Relaxed surfaces of CuNa3Ta4O12 (P-4m2)

Miller indices refer to the conventional cell with roughly a = 7.7 Å, c = 7.7 Å. A slab's termination, or an adsorbate's site, needn't be the most stable one. Unless it was free, the lattice is the bulk crystal's, which may come from another functional.

A (001) slab (4 Cu, 12 Na, 48 O and 16 Ta atoms), relaxed in r2SCAN with the first 29 atoms held:
80
Lattice="7.6996 0 0 0 7.6996 0 0 0 28.9543" pbc="T T F"
Na 0 3.85 11.592
O 2.169 3.85 12.976
O 5.53 3.85 12.976
O 3.85 1.547 13.094
O 3.85 6.153 13.094
Ta 1.927 1.932 13.367
Ta 5.772 1.932 13.367
Ta 1.927 5.768 13.367
Ta 5.772 5.768 13.367
O 0 2.283 13.606
O 0 5.417 13.606
O 1.588 0 13.805
O 6.112 0 13.805
Na 3.85 0 15.149
Cu 0 0 15.281
O 2.326 2.326 15.281
O 5.374 2.326 15.281
Cu 3.85 3.85 15.281
O 2.326 5.374 15.281
O 5.374 5.374 15.281
Na 0 3.85 15.412
O 0 1.588 16.756
O 0 6.112 16.756
O 2.283 0 16.956
O 5.417 0 16.956
Ta 1.932 1.927 17.195
Ta 5.768 1.927 17.195
Ta 1.932 5.772 17.195
Ta 5.768 5.772 17.195
Na 3.85 0 7.48
Na 0 3.85 7.625
Cu 3.85 3.85 7.577
O 2.476 2.449 7.7
O 5.223 2.449 7.7
O 2.476 5.251 7.7
O 5.223 5.251 7.7
Cu 0 0 8.502
O 0 1.824 8.997
O 0 5.876 8.997
O 2.216 0 9.234
O 5.483 0 9.234
Ta 1.999 1.989 9.438
Ta 5.7 1.989 9.438
Ta 1.999 5.71 9.438
Ta 5.7 5.71 9.438
O 1.632 3.85 9.94
O 6.068 3.85 9.94
O 3.85 2.09 10.048
O 3.85 5.61 10.048
Na 3.85 0 11.283
O 1.614 1.607 11.513
O 6.085 1.607 11.513
Na 3.85 3.85 11.45
O 1.614 6.092 11.513
O 6.085 6.092 11.513
Na 0 0 11.599
O 1.564 3.85 17.604
O 6.135 3.85 17.604
O 3.85 2.13 17.698
O 3.85 5.569 17.698
Na 0 0 18.78
Na 3.85 0 18.977
O 1.585 1.592 19.241
O 6.115 1.592 19.241
O 1.585 6.108 19.241
O 6.115 6.108 19.241
Na 3.85 3.85 19.321
Na 0 3.85 19.351
O 3.85 1.87 20.946
O 3.85 5.83 20.946
Ta 1.881 1.855 21.043
Ta 5.818 1.855 21.043
Ta 1.881 5.844 21.043
Ta 5.818 5.844 21.043
O 1.978 3.85 21.121
O 5.721 3.85 21.121
O 0 2.004 21.519
O 0 5.695 21.519
O 1.945 0 21.657
O 5.754 0 21.657

A (001) slab (4 Cu, 12 Na, 48 O and 16 Ta atoms), relaxed in r2SCAN with the first 29 atoms held:
80
Lattice="7.6996 0 0 0 7.6996 0 0 0 28.9543" pbc="T T F"
Na 0 3.85 11.592
O 2.169 3.85 12.976
O 5.53 3.85 12.976
O 3.85 1.547 13.094
O 3.85 6.153 13.094
Ta 1.927 1.932 13.367
Ta 5.772 1.932 13.367
Ta 1.927 5.768 13.367
Ta 5.772 5.768 13.367
O 0 2.283 13.606
O 0 5.417 13.606
O 1.588 0 13.805
O 6.112 0 13.805
Na 3.85 0 15.149
Cu 0 0 15.281
O 2.326 2.326 15.281
O 5.374 2.326 15.281
Cu 3.85 3.85 15.281
O 2.326 5.374 15.281
O 5.374 5.374 15.281
Na 0 3.85 15.412
O 0 1.588 16.756
O 0 6.112 16.756
O 2.283 0 16.956
O 5.417 0 16.956
Ta 1.932 1.927 17.195
Ta 5.768 1.927 17.195
Ta 1.932 5.772 17.195
Ta 5.768 5.772 17.195
Na 3.85 0 7.478
Na 0 3.85 7.619
Cu 3.85 3.85 7.573
O 2.475 2.447 7.701
O 5.225 2.447 7.701
O 2.475 5.252 7.701
O 5.225 5.252 7.701
Cu 0 0 8.535
O 0 1.834 9.004
O 0 5.865 9.004
O 2.207 0 9.227
O 5.493 0 9.227
Ta 1.999 1.991 9.438
Ta 5.7 1.991 9.438
Ta 1.999 5.709 9.438
Ta 5.7 5.709 9.438
O 1.639 3.85 9.945
O 6.06 3.85 9.945
O 3.85 2.083 10.048
O 3.85 5.617 10.048
Na 3.85 0 11.285
Na 3.85 3.85 11.448
O 1.616 1.606 11.514
O 6.084 1.606 11.514
O 1.616 6.094 11.514
O 6.084 6.094 11.514
Na 0 0 11.606
O 1.564 3.85 17.592
O 6.136 3.85 17.592
O 3.85 2.124 17.721
O 3.85 5.576 17.721
Na 0 0 18.781
Na 3.85 0 18.978
O 1.579 1.586 19.241
O 6.121 1.586 19.241
O 1.579 6.113 19.241
O 6.121 6.113 19.241
Na 0 3.85 19.339
Na 3.85 3.85 19.343
Ta 1.87 1.86 21.041
Ta 5.829 1.86 21.041
O 1.934 3.85 21.036
O 5.765 3.85 21.036
Ta 1.87 5.84 21.041
Ta 5.829 5.84 21.041
O 3.85 1.902 21.054
O 3.85 5.797 21.054
O 1.941 0 21.617
O 5.758 0 21.617
O 0 1.993 21.589
O 0 5.707 21.589

A (112) slab (8 Cu, 24 Na, 96 O and 32 Ta atoms), relaxed in r2SCAN with the first 66 atoms held:
160
Lattice="10.8888 0 0 0 13.3358 0 0 0 28.9254" pbc="T T F"
O 9.7 11.035 11.696
O 9.275 4.094 12.047
O 1.629 10.743 12.046
O 6.633 4.805 12.316
O 4.322 11.567 12.334
O 3.816 4.378 12.474
O 7.059 11.05 12.456
Cu 0 0 12.891
O 2.155 0 12.891
Cu 5.444 0 12.891
O 8.733 0 12.891
Ta 5.448 3.333 12.878
Ta 10.886 3.322 12.886
Na 0 6.667 12.891
O 2.296 6.667 12.891
Na 5.444 6.667 12.891
O 8.593 6.667 12.891
Ta 5.448 10.002 12.904
Ta 10.886 10.013 12.896
O 7.059 2.285 13.327
O 3.816 8.957 13.308
O 4.322 1.768 13.448
O 6.633 8.53 13.467
O 1.629 2.592 13.736
O 9.275 9.241 13.735
O 9.7 2.3 14.087
O 0 11.576 14.135
O 0 4.792 14.217
O 1.123 8.955 14.181
Na 8.167 4.352 14.332
Na 2.722 11.037 14.355
Ta 2.715 1.102 14.456
Ta 8.173 1.107 14.452
Ta 2.729 7.782 14.474
Ta 8.16 7.788 14.47
Na 2.722 4.537 14.594
Na 8.167 11.189 14.57
O 5.444 4.097 14.709
O 6.567 13.271 14.744
O 4.256 6.589 14.839
O 5.444 10.65 14.79
O 7.073 6.298 15.189
O 3.83 12.984 15.191
O 1.188 0.36 15.459
O 9.766 7.121 15.478
O 1.614 6.605 15.599
O 9.26 13.268 15.617
Na 0 2.222 16.034
O 3.148 2.222 16.034
Na 5.444 2.222 16.034
O 7.741 2.222 16.034
Ta 0.003 5.557 16.047
Ta 5.441 5.568 16.039
Cu 0 8.89 16.034
O 3.289 8.89 16.034
Cu 5.444 8.89 16.034
O 7.6 8.89 16.034
Ta 0.003 12.223 16.021
Ta 5.441 12.212 16.029
O 9.26 4.512 16.452
O 1.614 11.175 16.47
O 1.188 4.085 16.61
O 9.766 10.658 16.591
O 3.83 4.796 16.878
O 7.073 11.482 16.88
O 4.256 11.191 17.23
O 2.632 4.058 7.03
O 2.809 10.843 6.975
Na 3.104 12.958 7.817
Na 3.06 6.098 7.873
O 4.596 2.203 8.409
Ta 2.876 2.978 8.408
Ta 2.947 9.807 8.403
O 4.498 8.687 8.484
O 1.631 1.538 8.57
O 5.3 12.955 8.605
O 5.198 5.983 8.722
O 1.388 8.833 8.747
O 9.606 8.736 9.145
Na 9.961 10.957 9.143
O 10.137 2.633 9.178
Cu 10.061 4.425 9.473
Na 5.668 10.912 9.466
Cu 5.696 4.29 9.553
Ta 5.272 0.93 9.834
Ta 0.037 1.119 9.828
O 7.659 4.345 9.848
Ta 5.397 7.453 9.814
Ta 0.02 7.736 9.839
O 3.246 10.983 9.811
O 7.788 11.139 9.811
O 2.916 4.066 9.922
O 9.413 0.025 10.027
O 1.753 6.568 9.983
O 9.871 6.156 10.215
O 1.244 12.807 10.179
O 7.126 7.074 10.482
O 3.685 0.475 10.665
O 6.689 0.235 10.971
O 5.489 2.725 10.959
O 4.188 6.784 11.049
Na 8.052 2.283 11.053
O 5.432 9.193 11.078
Ta 8.105 5.469 11.225
Na 8.063 9.076 11.157
Ta 2.618 5.505 11.342
Ta 8.145 12.179 11.25
Na 2.751 8.741 11.384
Ta 2.621 12.217 11.358
O 0.173 8.496 11.544
O 0.257 1.759 11.59
Na 2.764 2.353 11.648
O 1.074 4.483 11.765
O 6.519 4.407 17.161
Na 8.209 6.536 17.278
O 5.701 7.13 17.335
O 5.617 0.393 17.381
Na 8.196 0.149 17.542
Ta 8.063 3.384 17.584
Ta 8.065 10.008 17.567
Ta 2.661 3.421 17.7
Ta 2.7 10.047 17.675
O 10.876 13.032 17.848
Na 2.619 13.149 17.768
O 9.633 2.106 17.876
Na 2.607 6.607 17.873
O 0.044 6.164 17.967
O 1.245 8.654 17.954
O 9.13 8.415 18.261
O 1.682 1.816 18.444
O 4.427 2.733 18.711
O 6.688 9.419 18.746
O 7.198 2.322 18.942
O 3.968 8.864 18.899
O 8.361 4.823 19.004
Ta 5.464 1.153 19.086
Ta 10.842 1.437 19.112
O 2.215 4.544 19.077
Ta 5.482 7.77 19.097
Ta 10.717 7.959 19.091
O 2.344 11.086 19.115
O 8.69 11.243 19.114
Cu 0.251 4.599 19.373
Cu 4.616 4.465 19.453
Na 0.223 11.313 19.46
O 4.693 6.256 19.747
O 4.162 0.153 19.78
Na 4.516 11.268 19.782
O 6.832 0.056 20.178
O 10.642 2.906 20.203
O 10.744 9.27 20.321
O 9.943 0.203 20.441
O 7.075 7.352 20.356
Ta 8.32 5.911 20.518
O 10.04 6.687 20.516
Ta 8.392 12.419 20.523
Na 8.505 2.791 21.052
Na 8.548 9.267 21.108
O 8.077 4.831 21.895
O 8.254 11.382 21.95

A (001) slab (4 Cu, 12 Na, 48 O and 16 Ta atoms), relaxed in r2SCAN with the first 32 atoms held:
80
Lattice="7.6996 0 0 0 7.6996 0 0 0 30.2983" pbc="T T F"
O 2.169 3.85 12.845
O 5.53 3.85 12.845
O 3.85 1.547 12.962
O 3.85 6.153 12.962
Ta 1.927 1.932 13.235
Ta 5.772 1.932 13.235
Ta 1.927 5.768 13.235
Ta 5.772 5.768 13.235
O 0 2.283 13.474
O 0 5.417 13.474
O 1.588 0 13.673
O 6.112 0 13.673
Na 3.85 0 15.018
Cu 0 0 15.149
O 2.326 2.326 15.149
O 5.374 2.326 15.149
Cu 3.85 3.85 15.149
O 2.326 5.374 15.149
O 5.374 5.374 15.149
Na 0 3.85 15.281
O 0 1.588 16.625
O 0 6.112 16.625
O 2.283 0 16.824
O 5.417 0 16.824
Ta 1.932 1.927 17.063
Ta 5.768 1.927 17.063
Ta 1.932 5.772 17.063
Ta 5.768 5.772 17.063
O 1.547 3.85 17.336
O 6.153 3.85 17.336
O 3.85 2.169 17.454
O 3.85 5.53 17.454
Na 0 3.85 7.364
Cu 3.85 3.85 7.405
O 5.307 2.722 7.528
O 2.393 4.978 7.528
O 0.045 2.021 8.81
O 7.654 5.679 8.81
O 5.763 0.025 8.997
O 1.937 7.675 8.997
Ta 5.789 1.985 9.177
Ta 1.911 5.714 9.177
Ta 1.878 1.849 9.533
Ta 5.822 5.851 9.533
O 3.789 1.918 9.636
O 3.911 5.781 9.636
O 1.809 3.778 9.801
O 5.891 3.922 9.801
Na 3.85 0 11.137
Na 3.85 3.85 11.153
O 1.564 1.502 11.323
O 6.04 1.659 11.295
O 1.66 6.041 11.295
O 6.135 6.198 11.323
Na 0 3.85 11.402
Na 0 0 11.501
Na 0 0 18.697
Na 3.85 0 18.865
O 1.649 1.631 18.964
O 6.143 1.586 19.006
O 1.556 6.113 19.006
O 6.051 6.069 18.964
Na 3.85 3.85 19.081
Na 0 3.85 19.169
O 3.897 1.654 20.665
O 3.802 6.045 20.665
Ta 5.819 1.928 20.786
O 5.54 3.812 20.762
O 2.159 3.888 20.762
Ta 1.88 5.771 20.786
O 7.697 2.201 21.239
O 0.003 5.498 21.239
Ta 2.008 1.97 21.253
Ta 5.692 5.729 21.253
O 5.851 0.138 21.623
O 1.849 7.562 21.623
Cu 0 0 22.053
Na 3.85 0 23.006
O 2.442 2.086 22.95
O 5.258 5.613 22.95

A (101) slab (4 Cu, 12 Na, 48 O and 16 Ta atoms), relaxed in r2SCAN with the first 32 atoms held:
80
Lattice="7.6996 0 0 0 10.8886 0 0 0 25.3988" pbc="T T F"
O 3.85 10.792 10.915
Na 0 2.629 11.263
O 3.85 5.897 11.274
Ta 1.932 0.009 11.362
Ta 5.768 0.009 11.362
Cu 3.85 2.722 11.356
O 0 5.014 11.433
Ta 1.927 5.431 11.354
Ta 5.772 5.431 11.354
Na 0 8.166 11.356
Na 3.85 8.279 11.47
O 0 0.079 11.912
O 2.326 1.644 12.434
O 5.374 1.644 12.434
O 1.624 7.018 12.505
O 6.076 7.018 12.505
O 2.283 9.704 12.894
O 5.417 9.704 12.894
O 2.169 4.351 12.986
O 5.53 4.351 12.986
O 0 2.798 13.649
Na 0 5.33 13.965
O 3.85 7.725 13.983
Cu 0 -0.001 14.079
Ta 1.927 2.719 14.066
Ta 5.772 2.719 14.066
Na 3.85 5.444 14.079
Ta 1.932 8.172 14.088
Ta 5.768 8.172 14.088
Na 3.85 0.092 14.172
O 0 8.722 14.158
O 3.85 2.639 14.531
O 1.983 9.674 7.614
O 5.717 9.674 7.614
O 1.798 4.308 7.661
O 5.901 4.308 7.661
Cu 0 4.921 7.729
Na 0 10.867 8.133
O 3.85 2.32 8.239
O 0 2.396 8.329
O 0 7.857 8.254
Na 3.85 10.814 8.334
Na 3.85 5.505 8.582
O 3.85 7.827 8.584
Ta 1.95 2.783 8.678
Ta 5.749 2.783 8.678
Ta 1.874 8.234 8.691
Ta 5.826 8.234 8.691
O 1.668 1.018 9.735
O 6.031 1.018 9.735
O 1.766 6.381 9.707
O 5.934 6.381 9.707
O 2.255 3.646 10.313
O 5.445 3.646 10.313
O 1.699 9.17 10.302
O 6 9.17 10.302
O 1.6 0.901 14.992
O 6.099 0.901 14.992
O 1.671 6.401 15.109
O 6.028 6.401 15.109
O 1.653 3.655 15.733
O 6.047 3.655 15.733
O 2.251 8.998 15.809
O 5.448 8.998 15.809
Ta 1.853 0.003 16.626
Ta 5.847 0.003 16.626
O 3.85 0.05 16.621
Ta 1.913 5.51 16.707
Ta 5.787 5.51 16.707
O 3.85 4.956 16.76
Na 3.85 2.521 17.045
Cu 3.85 7.969 17.01
O 0 10.228 17.013
Na 0 2.746 17.269
O 0 5.256 17.271
Na 0 7.971 17.604
O 1.798 1.373 17.783
O 5.901 1.373 17.783
O 2.209 6.965 17.765
O 5.491 6.965 17.765

A (211) slab (8 Cu, 24 Na, 96 O and 32 Ta atoms), relaxed in r2SCAN with the first 77 atoms held:
160
Lattice="10.8886 0 0 0.0006 13.3358 0 0 0 29.3194" pbc="T T F"
O 6.621 7.037 11.773
O 1.044 7.122 11.883
O 9.245 6.205 12.138
O 9.315 12.988 12.098
O 6.488 0.064 12.433
O 0.08 10.659 12.439
O 1.177 13.269 12.391
Ta 2.728 1.107 12.749
Na 2.836 4.352 12.695
O 5.015 11.051 12.716
Ta 8.164 1.123 12.766
Cu 8.167 4.445 12.761
O 0.453 4.512 12.808
Ta 2.72 7.788 12.77
Ta 8.173 7.767 12.761
Na 8.167 11.113 12.761
Na 2.63 11.189 12.814
O 5.349 4.805 13.015
O 9.796 2.144 13.192
O 4.26 2.285 13.152
O 7.089 2.685 13.383
O 7.019 9.238 13.423
O 4.352 8.53 13.591
O 9.705 8.539 13.737
O 1.574 2.222 13.915
O 1.645 8.89 14.037
O 2.64 6.298 14.071
Cu 5.445 0 14.332
Ta 5.454 3.333 14.323
Ta 10.876 3.337 14.332
Na 0.094 6.592 14.278
Na 5.445 6.668 14.332
Ta 0.01 9.993 14.334
Ta 5.432 10.002 14.336
O 3.279 13.271 14.287
Na 10.775 0.092 14.398
O 7.726 6.746 14.387
O 8.243 0.351 14.58
O 9.245 4.445 14.627
O 9.315 11.113 14.749
O 1.177 11.483 14.916
O 6.489 11.567 15.026
O 3.871 4.097 15.241
O 3.801 10.65 15.282
O 6.621 4.378 15.534
O 5.524 1.768 15.583
O 1.044 4.51 15.577
Na 8.281 8.798 15.838
Na 2.723 2.222 15.904
O 10.459 2.16 15.86
Ta 2.72 5.568 15.909
Ta 8.173 5.553 15.893
Cu 2.723 8.89 15.904
Ta 2.729 12.212 15.904
Ta 8.164 12.233 15.913
Na 8.074 2.298 15.958
O 5.898 8.957 15.951
O 10.794 9.25 16.159
O 4.352 6.589 16.335
O 9.705 6.73 16.295
O 1.645 7.13 16.526
O 1.574 0.347 16.567
O 9.797 12.975 16.734
O 4.261 12.984 16.88
O 7.019 6.668 17.058
O 7.089 0 17.181
O 8.085 10.743 17.214
O 8.723 4.38 17.43
Na 5.538 11.037 17.422
Ta 5.454 1.102 17.478
Ta 10.876 1.112 17.479
Cu 0.001 4.445 17.476
Na 5.331 4.538 17.541
Ta 0.01 7.778 17.466
Ta 5.432 7.783 17.475
Na 0.001 11.113 17.476
O 2.282 11.191 17.531
O 10.626 0.086 7.06
Na 0.517 11.394 7.822
Na 10.73 4.575 8.1
O 2.228 0.24 8.252
Ta 0.581 1.076 8.274
O 1.485 2.945 8.332
O 8.202 4.68 8.367
O 8.025 9.149 8.36
O 1.542 9.463 8.404
O 9.595 2.272 8.579
Na 8.327 6.9 8.567
Cu 4.01 0.36 8.868
Cu 0.502 8.086 8.933
O 4.211 2.325 9.091
O 4.085 8.532 9.298
Na 8.463 0.172 9.356
Na 3.012 6.622 9.54
O 10.469 6.613 9.472
O 5.852 0.082 9.647
Ta 8.497 3.395 9.61
Ta 2.815 3.334 9.655
Ta 2.899 9.849 9.692
O 9.738 11.328 9.715
Ta 8.358 10.061 9.849
O 4.251 11.199 9.916
O 0.018 0.398 9.961
O 4.267 4.712 10.094
O 1.629 4.93 10.243
O 1.571 11.424 10.293
O 9.914 4.086 10.552
O 6.922 10.985 10.633
O 6.958 4.373 10.821
O 8.014 1.873 10.923
Na 5.663 2.069 10.927
Ta 5.376 12.311 11.043
Ta 0.059 5.721 11.111
O 2.342 2.395 11.223
O 8.708 8.822 11.188
Ta 0.125 12.149 11.163
Na 0.044 2.214 11.31
Ta 5.532 5.512 11.306
Na 5.347 8.989 11.275
O 2.704 9.254 11.488
O 3.832 0.041 11.608
O 3.927 6.732 11.679
O 3.872 2.226 17.844
O 2.846 4.838 17.806
O 3.823 8.873 17.874
O 6.543 2.638 18.137
O 1.065 2.715 18.11
O 9.296 1.902 18.286
O 9.274 8.526 18.515
O 0.088 6.241 18.56
O 1.171 8.875 18.721
O 6.559 8.961 18.676
Na 8.672 6.376 18.948
Ta 8.137 9.974 18.886
Ta 2.732 3.159 18.977
Ta 8.101 3.169 19.013
Na 2.749 13.212 18.965
O 0.386 0.068 19.108
O 5.01 6.662 19.1
Na 2.444 6.762 19.082
Ta 2.693 9.918 19.109
O 4.322 11.314 19.235
O 5.371 0.519 19.491
O 9.73 10.965 19.629
O 7.266 4.839 19.834
O 4.211 4.061 20.148
O 7.141 11.215 20.09
O 2.583 1.923 20.294
Ta 5.532 12.148 20.328
Ta 5.529 5.41 20.406
O 1.696 11.326 20.376
Ta 0.033 12.157 20.431
O 8.185 2.351 20.666
O 3.282 9.156 20.689
Na 4.534 1.929 21.337
Cu 9.19 1.02 21.371
Cu 4.022 10.477 21.757
O 10.277 12.99 21.926
O 5.509 6.043 22.026
O 4.883 12.147 22.037

A (100) slab (8 Cu, 24 Na, 96 O and 32 Ta atoms), relaxed in r2SCAN:
160
Lattice="7.6996 0 0 0 15.3983 0 0 0 30.2991" pbc="T T F"
Na 0 3.672 6.964
Na 3.85 4.034 6.983
O 2.146 2.448 7.284
O 5.553 2.448 7.284
O 1.518 5.44 7.338
O 6.181 5.44 7.338
Na 0 7.381 7.4
Cu 3.85 0.024 8.022
O 2.048 15.275 8.678
O 5.652 15.275 8.678
O 2.05 7.779 8.783
O 5.65 7.779 8.783
O 0 9.578 8.81
O 3.85 13.195 8.931
O 0 1.849 9.025
Ta 1.934 1.973 8.988
Ta 5.766 1.973 8.988
O 3.85 5.572 8.963
Ta 1.91 5.73 9.068
Ta 5.79 5.73 9.068
O 1.81 11.519 9.436
O 5.889 11.519 9.436
O 0 13.543 9.45
Ta 1.864 9.518 9.495
Ta 5.836 9.518 9.495
Ta 1.96 13.476 9.459
Ta 5.739 13.476 9.459
O 3.85 1.903 9.61
O 3.85 9.691 9.612
O 1.814 3.839 9.652
O 5.886 3.839 9.652
O 0 6.105 9.665
Na 3.85 3.937 11.021
Na 0 3.741 11.063
O 2.285 6.095 11.246
O 5.415 6.095 11.246
Cu 0 7.518 11.166
Na 0 11.585 11.224
O 2.29 13.764 11.223
O 5.409 13.764 11.223
Na 3.85 0.239 11.319
O 1.598 1.434 11.288
O 6.101 1.434 11.288
Na 3.85 7.807 11.328
O 1.53 9.176 11.267
O 6.169 9.176 11.267
Na 3.85 11.641 11.316
Cu 0 0.144 11.521
O 3.85 2.21 12.838
O 3.85 9.848 12.794
O 1.664 11.571 12.832
O 6.036 11.571 12.832
O 0 13.921 12.831
O 1.609 3.867 12.871
O 6.091 3.867 12.871
O 0 6.226 12.919
Ta 1.95 5.806 13.04
Ta 5.75 5.806 13.04
Ta 1.906 1.911 13.079
Ta 5.793 1.911 13.079
Ta 1.914 13.477 13.345
Ta 5.785 13.477 13.345
O 3.85 5.462 13.442
Ta 1.948 9.657 13.359
Ta 5.751 9.657 13.359
O 3.85 13.115 13.418
O 2.317 0.008 13.618
O 5.383 0.008 13.618
O 0 1.713 13.613
O 2.272 7.725 13.614
O 5.428 7.725 13.614
O 0 9.441 13.551
Na 0 3.719 14.933
Na 3.85 3.905 15.021
Cu 3.85 0.002 15.146
O 2.185 2.363 15.142
O 5.515 2.363 15.142
Na 0 7.586 15.061
O 1.56 13.19 15.145
O 6.14 13.19 15.145
O 1.56 5.491 15.154
O 6.14 5.491 15.154
Cu 3.85 7.701 15.153
O 2.185 10.062 15.157
O 5.515 10.062 15.157
Na 0 15.285 15.238
Na 3.85 11.604 15.278
Na 0 11.418 15.366
O 2.272 0.025 16.685
O 5.428 0.025 16.685
O 0 1.741 16.749
O 2.317 7.707 16.681
O 5.383 7.707 16.681
O 0 9.412 16.686
Ta 1.948 1.958 16.94
Ta 5.751 1.958 16.94
O 3.85 5.415 16.881
O 3.85 13.162 16.858
Ta 1.914 5.778 16.955
Ta 5.785 5.778 16.955
Ta 1.906 9.61 17.22
Ta 5.793 9.61 17.22
Ta 1.95 13.505 17.26
Ta 5.75 13.505 17.26
O 1.609 11.566 17.428
O 6.091 11.566 17.428
O 0 13.925 17.381
O 3.85 2.149 17.505
O 1.664 3.872 17.467
O 6.036 3.872 17.467
O 0 6.222 17.469
O 3.85 9.91 17.461
Cu 0 7.843 18.778
Na 3.85 0.108 18.971
O 1.53 1.477 19.032
O 6.169 1.477 19.032
Na 3.85 3.941 18.983
Na 3.85 7.938 18.98
O 1.598 9.133 19.011
O 6.101 9.133 19.011
Na 0 3.886 19.075
O 2.29 6.065 19.077
O 5.409 6.065 19.077
O 2.285 13.794 19.054
O 5.415 13.794 19.054
Cu 0 15.217 19.133
Na 0 11.44 19.236
Na 3.85 11.636 19.278
O 1.814 11.538 20.648
O 5.886 11.538 20.648
O 0 13.804 20.634
O 3.85 1.992 20.687
O 3.85 9.602 20.689
Ta 1.864 1.819 20.805
Ta 5.836 1.819 20.805
O 0 5.844 20.849
Ta 1.96 5.777 20.84
Ta 5.739 5.777 20.84
O 1.81 3.82 20.864
O 5.889 3.82 20.864
Ta 1.91 13.429 21.231
Ta 5.79 13.429 21.231
O 0 9.548 21.275
Ta 1.934 9.672 21.311
Ta 5.766 9.672 21.311
O 3.85 13.272 21.336
O 3.85 5.496 21.368
O 2.05 0.08 21.517
O 5.65 0.08 21.517
O 0 1.879 21.489
O 2.048 7.576 21.621
O 5.652 7.576 21.621
Cu 3.85 7.723 22.277
Na 0 15.08 22.899
O 2.146 10.148 23.015
O 5.553 10.148 23.015
O 1.518 13.139 22.961
O 6.181 13.139 22.961
Na 0 11.371 23.336
Na 3.85 11.733 23.316
